Relaxed structures: In0.25Al0.1875Ga0.5625As/Al0.625Ga0.375As on GaAs(001)

Each layer is strained to the substrate's lattice, and an alloy is one quasirandom cell.

A superlattice of the two layers (Al22As48Ga19In7), relaxed in r2SCAN:
96
Lattice="7.9917 0 0 0 7.9917 0 0 0 34.6068" pbc="T T T"
Ga 7.975 4.019 0.719
Ga 4.019 4.02 0.759
In 4.027 7.977 0.773
In 7.965 7.975 0.76
As 1.979 4.086 2.122
As 6.022 4 2.213
As 1.995 7.889 2.337
As 6.001 0.006 2.442
In 1.971 2.053 3.729
Al 6.021 2.058 3.736
Ga 1.973 5.928 3.732
Al 6.015 5.941 3.73
As 3.995 5.878 5.101
As 4.091 2.104 5.186
As 7.989 5.971 5.2
As 7.899 2.001 5.287
Ga 4.005 4.012 6.649
In 4.008 7.966 6.645
Ga 7.981 4.006 6.657
Ga 7.981 7.964 6.671
As 1.998 3.996 8.048
As 5.992 4.001 8.065
As 1.913 7.99 8.177
As 6.082 7.98 8.199
Ga 1.981 2.047 9.531
Al 6.01 2.044 9.531
Ga 1.98 5.944 9.527
Ga 6.007 5.94 9.522
As 3.998 2.089 10.924
As 4.005 5.908 10.904
As 7.977 5.888 10.938
As 7.988 2.109 10.96
Ga 4.01 4.013 12.433
In 4.016 7.982 12.449
Ga 7.978 4.013 12.471
In 7.966 7.981 12.454
As 2.007 4.083 13.844
As 5.985 3.997 13.923
As 1.998 7.894 14.027
As 5.988 0.009 14.119
In 1.998 2.043 15.442
Al 5.989 2.046 15.435
Ga 2.002 5.941 15.434
Al 5.991 5.954 15.422
As 7.888 2.021 16.95
As 4.002 5.967 16.859
As 7.986 5.962 16.853
As 4.093 2.018 16.953
Ga 4.012 4.015 18.336
Al 7.977 4.015 18.33
Al 4.01 7.97 18.292
Al 7.976 7.968 18.282
As 1.995 3.999 19.725
As 1.995 7.987 19.69
As 5.995 7.967 19.725
As 5.998 4.017 19.762
Al 1.998 1.991 21.121
Al 5.993 1.991 21.129
Al 1.998 6 21.13
Al 5.993 6 21.169
As 0.001 1.994 22.538
As 3.994 1.994 22.538
As 0.009 6 22.555
As 3.987 5.998 22.555
Al 0.006 0.005 23.961
Ga 3.994 0.004 23.966
Ga 0.003 3.994 23.958
Ga 3.992 3.993 23.96
As 1.997 0.003 25.374
As 5.997 0.002 25.368
As 1.997 3.995 25.38
As 5.994 3.996 25.374
Al 1.998 1.995 26.78
Ga 5.992 1.995 26.786
Al 1.998 6 26.781
Ga 5.992 6 26.787
As 0.005 1.987 28.196
As 3.991 1.986 28.194
As 0.004 6.008 28.202
As 3.992 6.009 28.199
Al 0.001 0.006 29.636
Al 3.998 0.006 29.635
Al 0.001 3.994 29.584
Ga 3.996 3.994 29.584
As 1.997 3.995 30.997
As 5.996 3.987 30.982
As 2.002 0.006 31.066
As 5.993 0.013 31.055
Al 5.989 2.035 32.448
Al 2.005 5.965 32.443
Al 5.989 5.963 32.405
Al 2.005 2.033 32.455
As 7.99 2.085 33.847
As 4.018 5.907 33.826
As 7.973 5.911 33.804
As 4.001 2.092 33.867
